Relaxed structures: P-3m1 Ta2C(0001) on Fddd TiSi2(010)

7 cells of Ta2C(0001) on 3 of TiSi2(010), with [41-50] along [30-1]; the film is strained by +3.6% and +0.8% in the plane and −1.3% along its normal. The learned potential PET-MAD placed the film on the substrate, for up to three pairs of terminations. DFT then relaxed up to 6 Å on each side of the interface, with the rest of the substrate held and the rest of the film rigid, and the same atoms of each slab alone.

The interface (21 C, 36 Si, 42 Ta and 18 Ti atoms), relaxed in r2SCAN+rVV10:
117
Lattice="7.1659 4.2541 0 -7.1659 4.2541 0 0 0 38.4" pbc="T T F"
Si -1.204 2.115 6.591
Si -3.593 6.37 6.591
Si 1.184 6.37 6.591
Ti -7.161 4.252 7.125
Ti -2.383 4.252 7.125
Ti 2.394 4.252 7.125
Si -3.583 2.13 7.867
Si 1.194 2.13 7.867
Si -1.194 6.384 7.867
Si -4.775 4.255 8.27
Si 0.002 4.255 8.27
Si 4.779 4.255 8.27
Ti -1.197 2.128 9.198
Ti 3.581 2.128 9.198
Ti 1.192 6.383 9.198
Si -0.001 0.001 9.881
Si -2.389 4.255 9.881
Si 2.388 4.255 9.881
Si 1.191 2.126 10.438
Si -1.198 6.38 10.438
Si 3.579 6.38 10.438
Ti -4.777 4.255 11.171
Ti 0 4.255 11.171
Ti 4.777 4.255 11.171
Si -1.194 2.127 11.896
Si 3.583 2.127 11.896
Si 1.194 6.381 11.896
Si 0 0 12.517
Si -2.389 4.254 12.517
Si 2.389 4.254 12.517
Ti -3.584 2.146 13.266
Ti 1.195 2.118 13.258
Ti -1.192 6.373 13.251
Si 4.772 4.23 13.876
Si 0.007 4.254 13.944
Si -4.779 4.267 14.022
Si 1.194 6.429 14.544
Si -1.185 2.12 14.557
Si -3.592 6.346 14.585
Ti 2.366 4.288 15.243
Ti -2.352 4.228 15.268
Ti 7.133 4.258 15.371
Si 1.189 2.249 15.922
Si -1.096 6.194 15.922
Si -3.706 2.222 15.968
Si 4.599 4.386 16.276
Si 0.051 4.2 16.966
Ti -1.097 1.921 17.344
Ti -3.51 6.387 17.311
Ti 1.149 6.578 17.297
Si -2.978 3.725 17.725
Si -5.731 5.009 17.677
Si 2.464 4.448 17.832
Si -1.197 7.599 17.803
Ta 1.09 3.045 19.642
Ta 4.163 3.731 19.73
Ta -0.938 5.59 19.676
Ta 0.077 0.095 19.791
Ta -4.046 4.92 19.769
Ta 2.172 6.13 19.817
Ta -2 2.546 19.867
C 0.76 4.92 20.922
C -0.273 1.91 21.006
C 2.795 2.511 20.967
C -5.38 3.708 21.027
C -2.302 4.36 20.999
C 3.847 5.532 21.027
C -1.283 7.34 20.989
Ta 1.436 1.298 22.204
Ta -3.668 3.128 22.242
Ta -0.578 3.737 22.182
Ta 2.455 4.309 22.183
Ta 5.54 4.909 22.204
Ta -2.662 6.147 22.176
Ta 0.413 6.74 22.195
Ta -1.952 2.469 24.623
Ta 1.119 3.077 24.623
Ta 4.19 3.685 24.623
Ta -7.071 4.292 24.623
Ta -4 4.9 24.623
Ta -0.929 5.508 24.623
Ta 2.142 6.116 24.623
C -0.247 1.865 25.847
C 2.824 2.472 25.847
C -5.365 3.688 25.847
C -2.294 4.295 25.847
C 0.777 4.903 25.847
C 3.848 5.511 25.847
C -1.271 7.334 25.847
Ta 1.457 1.258 27.071
Ta -3.662 3.081 27.071
Ta -0.591 3.689 27.071
Ta 2.481 4.296 27.071
Ta 5.552 4.904 27.071
Ta -2.638 6.12 27.071
Ta 0.433 6.727 27.071
Ta -1.953 2.47 29.486
Ta 1.118 3.078 29.486
Ta 4.189 3.685 29.486
Ta -7.071 4.293 29.486
Ta -4 4.901 29.486
Ta -0.929 5.508 29.486
Ta 2.142 6.116 29.486
C -0.246 1.863 30.684
C 2.825 2.471 30.684
C -5.365 3.686 30.684
C -2.294 4.294 30.684
C 0.777 4.902 30.684
C 3.849 5.509 30.684
C -1.27 7.332 30.684
Ta 1.46 1.256 31.904
Ta -3.659 3.079 31.904
Ta -0.588 3.687 31.904
Ta 2.483 4.295 31.904
Ta 5.555 4.902 31.904
Ta -2.635 6.118 31.904
Ta 0.436 6.726 31.904

The strained slab of P-3m1 Ta2C(0001) alone (21 C and 42 Ta atoms), relaxed in r2SCAN+rVV10:
63
Lattice="7.1659 4.2541 0 -7.1659 4.2541 0 0 0 25.6" pbc="T T F"
Ta 0.08 0.091 6.728
Ta -1.967 2.522 6.728
Ta 1.104 3.13 6.728
Ta 4.175 3.738 6.728
Ta -4.015 4.953 6.728
Ta -0.944 5.561 6.729
Ta 2.127 6.169 6.728
C -0.254 1.919 7.909
C 2.817 2.527 7.909
C -5.372 3.742 7.909
C -2.301 4.35 7.909
C 0.77 4.957 7.909
C 3.841 5.565 7.909
C -1.278 7.388 7.909
Ta 1.46 1.31 9.14
Ta -3.658 3.134 9.14
Ta -0.587 3.741 9.14
Ta 2.484 4.349 9.14
Ta 5.555 4.957 9.14
Ta -2.634 6.172 9.14
Ta 0.437 6.78 9.14
Ta 0.1 0.066 11.577
Ta -1.948 2.497 11.577
Ta 1.124 3.104 11.577
Ta 4.195 3.712 11.577
Ta -3.995 4.928 11.577
Ta -0.924 5.535 11.577
Ta 2.147 6.143 11.577
C -0.242 1.892 12.801
C 2.829 2.5 12.801
C -5.361 3.715 12.801
C -2.29 4.323 12.801
C 0.781 4.931 12.801
C 3.853 5.538 12.801
C -1.266 7.362 12.801
Ta 1.462 1.285 14.025
Ta -3.657 3.108 14.025
Ta -0.586 3.716 14.025
Ta 2.485 4.324 14.025
Ta 5.557 4.932 14.025
Ta -2.633 6.147 14.025
Ta 0.438 6.755 14.025
Ta 0.1 0.066 16.44
Ta -1.948 2.497 16.44
Ta 1.123 3.105 16.44
Ta 4.194 3.713 16.44
Ta -3.995 4.928 16.44
Ta -0.924 5.536 16.44
Ta 2.147 6.144 16.44
C -0.241 1.89 17.637
C 2.83 2.498 17.637
C -5.36 3.714 17.637
C -2.289 4.321 17.637
C 0.782 4.929 17.637
C 3.853 5.537 17.637
C -1.265 7.36 17.637
Ta 1.465 1.284 18.858
Ta -3.654 3.107 18.858
Ta -0.583 3.714 18.858
Ta 2.488 4.322 18.858
Ta 5.559 4.93 18.858
Ta -2.63 6.145 18.858
Ta 0.441 6.753 18.858
